Relaxed structures from a DFT study of AlH2(CH3O) adsorbed on Al-terminated Al3Ta(110)

They can include metastable forms and reference structures, such as a clean host or a free molecule. Learned potentials proposed many of the starting structures, and made any amorphous part.

A slab (Al67CH5OTa18), relaxed in rev-vdW-DF2 with the first 48 atoms held:
92
Lattice="10.8783 0 0 -2.7196 12.8247 0 0 0 25" pbc="T T F"
Al 1.36 2.138 6
Al 4.079 2.138 6
Al 6.799 2.138 6
Al 9.518 2.138 6
Al -1.36 6.412 6
Al 1.36 6.412 6
Al 4.079 6.412 6
Al 6.799 6.412 6
Al -1.36 10.687 6
Al 1.36 10.687 6
Al 4.079 10.687 6
Al 6.799 10.687 6
Al 0 0 7.36
Ta 2.72 0 7.36
Al 5.439 0 7.36
Ta 8.159 0 7.36
Ta 0 4.275 7.36
Al 2.72 4.275 7.36
Ta 5.439 4.275 7.36
Al 8.159 4.275 7.36
Al 0 8.55 7.36
Ta 2.72 8.55 7.36
Al 5.439 8.55 7.36
Ta 8.159 8.55 7.36
Al 1.36 2.138 8.72
Al 4.079 2.138 8.72
Al 6.799 2.138 8.72
Al 9.518 2.138 8.72
Al -1.36 6.412 8.72
Al 1.36 6.412 8.72
Al 4.079 6.412 8.72
Al 6.799 6.412 8.72
Al -1.36 10.687 8.72
Al 1.36 10.687 8.72
Al 4.079 10.687 8.72
Al 6.799 10.687 8.72
Ta 0 0 10.079
Al 2.72 0 10.079
Ta 5.439 0 10.079
Al 8.159 0 10.079
Al 0 4.275 10.079
Ta 2.72 4.275 10.079
Al 5.439 4.275 10.079
Ta 8.159 4.275 10.079
Ta 0 8.55 10.079
Al 2.72 8.55 10.079
Ta 5.439 8.55 10.079
Al 8.159 8.55 10.079
Al 1.362 2.132 11.417
Al 4.081 2.134 11.414
Al 6.801 2.14 11.413
Al 9.519 2.142 11.42
Al -1.36 6.415 11.441
Al 1.354 6.41 11.398
Al 4.077 6.409 11.409
Al 6.801 6.413 11.384
Al -1.362 10.684 11.444
Al 1.355 10.693 11.402
Al 4.076 10.691 11.41
Al 6.799 10.685 11.395
Ta 8.161 0.004 12.79
Ta 0.007 4.292 12.806
Ta 5.444 4.272 12.79
Ta 2.711 8.549 12.777
Ta 8.13 8.541 12.777
Ta 0.009 12.813 12.796
Al 5.446 0.006 13.002
Al 2.729 4.263 12.997
Al 8.168 4.302 13.037
Al -0.015 8.553 12.962
Al 5.41 8.558 12.96
Al -2.713 12.81 13.054
Al 1.399 6.402 14.011
Al 4.077 6.413 14.049
Al 6.761 6.429 13.982
Al 1.385 10.694 14.026
Al 6.767 10.688 14.004
Al 1.358 2.139 14.059
Al 4.075 2.125 14.052
Al 6.803 2.142 14.051
Al 9.525 2.145 14.058
Al 4.074 10.686 14.051
Al -1.317 6.421 14.177
Al -1.326 10.683 14.191
Al 8.369 8.664 15.543
H -1.377 10.048 15.833
O -1.497 7.138 15.918
H 7.365 8.89 16.773
C -0.794 6.808 17.13
H 0.206 7.272 17.125
H -0.687 5.717 17.203
H -1.368 7.181 17.989

A slab (Al67CH5OTa18), relaxed in rev-vdW-DF2 with the first 48 atoms held:
92
Lattice="10.8783 0 0 -2.7196 12.8247 0 0 0 25" pbc="T T F"
Al 1.36 2.138 6
Al 4.079 2.138 6
Al 6.799 2.138 6
Al 9.518 2.138 6
Al -1.36 6.412 6
Al 1.36 6.412 6
Al 4.079 6.412 6
Al 6.799 6.412 6
Al -1.36 10.687 6
Al 1.36 10.687 6
Al 4.079 10.687 6
Al 6.799 10.687 6
Al 0 0 7.36
Ta 2.72 0 7.36
Al 5.439 0 7.36
Ta 8.159 0 7.36
Ta 0 4.275 7.36
Al 2.72 4.275 7.36
Ta 5.439 4.275 7.36
Al 8.159 4.275 7.36
Al 0 8.55 7.36
Ta 2.72 8.55 7.36
Al 5.439 8.55 7.36
Ta 8.159 8.55 7.36
Al 1.36 2.138 8.72
Al 4.079 2.138 8.72
Al 6.799 2.138 8.72
Al 9.518 2.138 8.72
Al -1.36 6.412 8.72
Al 1.36 6.412 8.72
Al 4.079 6.412 8.72
Al 6.799 6.412 8.72
Al -1.36 10.687 8.72
Al 1.36 10.687 8.72
Al 4.079 10.687 8.72
Al 6.799 10.687 8.72
Ta 0 0 10.079
Al 2.72 0 10.079
Ta 5.439 0 10.079
Al 8.159 0 10.079
Al 0 4.275 10.079
Ta 2.72 4.275 10.079
Al 5.439 4.275 10.079
Ta 8.159 4.275 10.079
Ta 0 8.55 10.079
Al 2.72 8.55 10.079
Ta 5.439 8.55 10.079
Al 8.159 8.55 10.079
Al 1.357 2.141 11.392
Al 4.08 2.143 11.397
Al 6.8 2.132 11.421
Al 9.515 2.132 11.426
Al 1.361 6.417 11.412
Al 4.079 6.418 11.411
Al 6.801 6.41 11.416
Al 9.517 6.411 11.416
Al -1.361 10.684 11.416
Al 1.359 10.684 11.414
Al 4.077 10.69 11.402
Al 6.8 10.69 11.405
Ta 8.159 0.009 12.821
Ta 0.008 4.265 12.79
Ta 5.43 4.272 12.777
Ta 2.719 8.55 12.791
Ta 8.16 8.545 12.796
Ta -0.003 12.822 12.777
Al 0.009 0.015 12.975
Al 5.428 0.021 12.987
Al 8.161 4.234 13.033
Al 2.723 4.295 12.982
Al 0 8.549 13.012
Al 5.441 8.542 13.022
Al 1.407 2.157 14.006
Al 4.048 2.154 14.018
Al 1.359 6.406 14.05
Al 4.085 6.405 14.049
Al 4.065 10.679 14.022
Al 6.811 10.686 14.027
Al 6.71 2.173 14.125
Al 9.611 2.158 14.134
Al -1.358 6.402 14.053
Al 6.798 6.4 14.053
Al -1.355 10.69 14.055
Al 1.357 10.691 14.053
Al 8.028 0.407 15.594
H 6.845 1.772 15.799
O 9.421 1.617 15.919
H 5.014 12.391 16.922
H -0.4 3.042 16.997
C 9.575 2.422 17.1
H 8.697 3.075 17.233
H 9.677 1.761 17.972

A slab (Al67CH5OTa18), relaxed in rev-vdW-DF2 with the first 48 atoms held:
92
Lattice="10.8783 0 0 -2.7196 12.8247 0 0 0 25" pbc="T T F"
Al 1.36 2.138 6
Al 4.079 2.138 6
Al 6.799 2.138 6
Al 9.518 2.138 6
Al -1.36 6.412 6
Al 1.36 6.412 6
Al 4.079 6.412 6
Al 6.799 6.412 6
Al -1.36 10.687 6
Al 1.36 10.687 6
Al 4.079 10.687 6
Al 6.799 10.687 6
Al 0 0 7.36
Ta 2.72 0 7.36
Al 5.439 0 7.36
Ta 8.159 0 7.36
Ta 0 4.275 7.36
Al 2.72 4.275 7.36
Ta 5.439 4.275 7.36
Al 8.159 4.275 7.36
Al 0 8.55 7.36
Ta 2.72 8.55 7.36
Al 5.439 8.55 7.36
Ta 8.159 8.55 7.36
Al 1.36 2.138 8.72
Al 4.079 2.138 8.72
Al 6.799 2.138 8.72
Al 9.518 2.138 8.72
Al -1.36 6.412 8.72
Al 1.36 6.412 8.72
Al 4.079 6.412 8.72
Al 6.799 6.412 8.72
Al -1.36 10.687 8.72
Al 1.36 10.687 8.72
Al 4.079 10.687 8.72
Al 6.799 10.687 8.72
Ta 0 0 10.079
Al 2.72 0 10.079
Ta 5.439 0 10.079
Al 8.159 0 10.079
Al 0 4.275 10.079
Ta 2.72 4.275 10.079
Al 5.439 4.275 10.079
Ta 8.159 4.275 10.079
Ta 0 8.55 10.079
Al 2.72 8.55 10.079
Ta 5.439 8.55 10.079
Al 8.159 8.55 10.079
Al 1.362 2.132 11.417
Al 4.081 2.134 11.414
Al 6.801 2.14 11.413
Al 9.519 2.142 11.42
Al -1.36 6.415 11.441
Al 1.354 6.41 11.397
Al 4.077 6.409 11.409
Al 6.801 6.413 11.384
Al -1.362 10.685 11.444
Al 1.355 10.693 11.402
Al 4.076 10.691 11.41
Al 6.799 10.685 11.395
Ta 8.161 0.004 12.789
Ta 0.007 4.292 12.806
Ta 5.444 4.272 12.79
Ta 2.711 8.549 12.777
Ta 8.13 8.542 12.777
Ta 0.009 12.813 12.796
Al 5.447 0.006 13.002
Al 2.73 4.262 12.997
Al 8.169 4.303 13.037
Al -0.015 8.554 12.962
Al 5.41 8.558 12.96
Al -2.713 12.811 13.054
Al 1.4 6.402 14.01
Al 4.079 6.413 14.049
Al 6.762 6.429 13.982
Al 1.386 10.694 14.026
Al 6.768 10.688 14.004
Al 1.359 2.139 14.059
Al 4.076 2.125 14.052
Al 6.804 2.142 14.051
Al 9.526 2.146 14.058
Al 4.075 10.686 14.051
Al -1.316 6.422 14.178
Al -1.325 10.685 14.19
Al 8.371 8.666 15.542
H -1.375 10.05 15.832
O -1.488 7.144 15.918
H 7.369 8.893 16.773
C -0.752 6.843 17.117
H 0.239 7.322 17.083
H -0.629 5.755 17.206
H -1.313 7.221 17.984

A slab (Al67CH5OTa18), relaxed in rev-vdW-DF2 with the first 48 atoms held:
92
Lattice="10.8783 0 0 -2.7196 12.8247 0 0 0 25" pbc="T T F"
Al 1.36 2.138 6
Al 4.079 2.138 6
Al 6.799 2.138 6
Al 9.518 2.138 6
Al -1.36 6.412 6
Al 1.36 6.412 6
Al 4.079 6.412 6
Al 6.799 6.412 6
Al -1.36 10.687 6
Al 1.36 10.687 6
Al 4.079 10.687 6
Al 6.799 10.687 6
Al 0 0 7.36
Ta 2.72 0 7.36
Al 5.439 0 7.36
Ta 8.159 0 7.36
Ta 0 4.275 7.36
Al 2.72 4.275 7.36
Ta 5.439 4.275 7.36
Al 8.159 4.275 7.36
Al 0 8.55 7.36
Ta 2.72 8.55 7.36
Al 5.439 8.55 7.36
Ta 8.159 8.55 7.36
Al 1.36 2.138 8.72
Al 4.079 2.138 8.72
Al 6.799 2.138 8.72
Al 9.518 2.138 8.72
Al -1.36 6.412 8.72
Al 1.36 6.412 8.72
Al 4.079 6.412 8.72
Al 6.799 6.412 8.72
Al -1.36 10.687 8.72
Al 1.36 10.687 8.72
Al 4.079 10.687 8.72
Al 6.799 10.687 8.72
Ta 0 0 10.079
Al 2.72 0 10.079
Ta 5.439 0 10.079
Al 8.159 0 10.079
Al 0 4.275 10.079
Ta 2.72 4.275 10.079
Al 5.439 4.275 10.079
Ta 8.159 4.275 10.079
Ta 0 8.55 10.079
Al 2.72 8.55 10.079
Ta 5.439 8.55 10.079
Al 8.159 8.55 10.079
Al 1.358 2.134 11.409
Al 4.081 2.138 11.384
Al 6.799 2.14 11.441
Al 9.513 2.135 11.398
Al 1.356 6.416 11.41
Al 4.08 6.41 11.395
Al 6.797 6.41 11.444
Al 9.514 6.418 11.402
Al -1.358 10.684 11.414
Al 1.362 10.69 11.413
Al 4.08 10.692 11.42
Al 6.801 10.682 11.417
Ta 8.166 0.017 12.806
Ta -0.008 4.274 12.777
Ta 5.41 4.267 12.777
Ta 8.167 8.538 12.796
Ta 2.722 8.554 12.79
Ta 0.005 12.822 12.79
Al 5.449 0.028 13.037
Al 2.69 4.283 12.96
Al 8.144 4.279 12.962
Al 0.007 8.556 13.002
Al -2.71 12.812 12.997
Al 5.446 8.536 13.054
Al 1.358 2.138 14.049
Al 9.558 2.127 14.011
Al 4.042 2.155 13.982
Al -1.334 6.419 14.026
Al 4.048 6.413 14.004
Al 1.355 6.411 14.051
Al -1.364 10.675 14.052
Al 1.364 10.692 14.051
Al 4.086 10.695 14.058
Al 6.797 10.689 14.059
Al 6.842 2.147 14.178
Al 6.833 6.409 14.19
Al 5.65 4.39 15.542
H 6.782 5.774 15.832
O 6.664 2.865 15.919
H 4.647 4.619 16.772
C 7.386 2.551 17.124
H 8.387 3.009 17.096
H 7.488 1.46 17.213
H 6.827 2.94 17.986

A slab (Al67CH5OTa18), relaxed in rev-vdW-DF2 with the first 48 atoms held:
92
Lattice="10.8783 0 0 -2.7196 12.8247 0 0 0 25" pbc="T T F"
Al 1.36 2.138 6
Al 4.079 2.138 6
Al 6.799 2.138 6
Al 9.518 2.138 6
Al -1.36 6.412 6
Al 1.36 6.412 6
Al 4.079 6.412 6
Al 6.799 6.412 6
Al -1.36 10.687 6
Al 1.36 10.687 6
Al 4.079 10.687 6
Al 6.799 10.687 6
Al 0 0 7.36
Ta 2.72 0 7.36
Al 5.439 0 7.36
Ta 8.159 0 7.36
Ta 0 4.275 7.36
Al 2.72 4.275 7.36
Ta 5.439 4.275 7.36
Al 8.159 4.275 7.36
Al 0 8.55 7.36
Ta 2.72 8.55 7.36
Al 5.439 8.55 7.36
Ta 8.159 8.55 7.36
Al 1.36 2.138 8.72
Al 4.079 2.138 8.72
Al 6.799 2.138 8.72
Al 9.518 2.138 8.72
Al -1.36 6.412 8.72
Al 1.36 6.412 8.72
Al 4.079 6.412 8.72
Al 6.799 6.412 8.72
Al -1.36 10.687 8.72
Al 1.36 10.687 8.72
Al 4.079 10.687 8.72
Al 6.799 10.687 8.72
Ta 0 0 10.079
Al 2.72 0 10.079
Ta 5.439 0 10.079
Al 8.159 0 10.079
Al 0 4.275 10.079
Ta 2.72 4.275 10.079
Al 5.439 4.275 10.079
Ta 8.159 4.275 10.079
Ta 0 8.55 10.079
Al 2.72 8.55 10.079
Ta 5.439 8.55 10.079
Al 8.159 8.55 10.079
Al 1.36 2.138 11.414
Al 4.078 2.14 11.418
Al 6.801 2.133 11.412
Al 9.517 2.132 11.411
Al -1.359 6.407 11.4
Al 1.361 6.419 11.424
Al 4.079 6.419 11.422
Al 6.797 6.408 11.401
Al -1.359 10.689 11.416
Al 1.357 10.685 11.398
Al 4.082 10.685 11.398
Al 6.799 10.689 11.415
Ta 2.719 0.004 12.794
Ta -0.01 4.274 12.78
Ta 5.449 4.277 12.78
Ta 2.718 8.548 12.813
Ta 8.16 8.553 12.778
Ta 5.44 12.823 12.789
Al 0 0.001 13.01
Al 5.439 0.007 13.019
Al 2.721 4.306 13.04
Al 8.158 4.258 12.99
Al -0.008 8.526 12.988
Al 5.447 8.525 12.989
Al 9.519 2.142 14.048
Al 6.833 6.398 14.026
Al 9.486 6.396 14.024
Al 1.343 10.692 14.014
Al 4.099 10.691 14.014
Al 1.361 2.145 14.053
Al 4.081 2.146 14.057
Al 6.796 2.143 14.051
Al 1.275 6.369 14.137
Al 4.163 6.37 14.136
Al -1.365 10.684 14.054
Al 6.802 10.683 14.054
Al 2.722 8.063 15.543
H 1.508 6.777 15.809
H 3.931 6.777 15.811
H 1.787 10.822 16.872
O 2.727 8.951 17.011
H 3.574 10.864 16.989
C 2.668 10.318 17.323
H 2.589 10.44 18.416
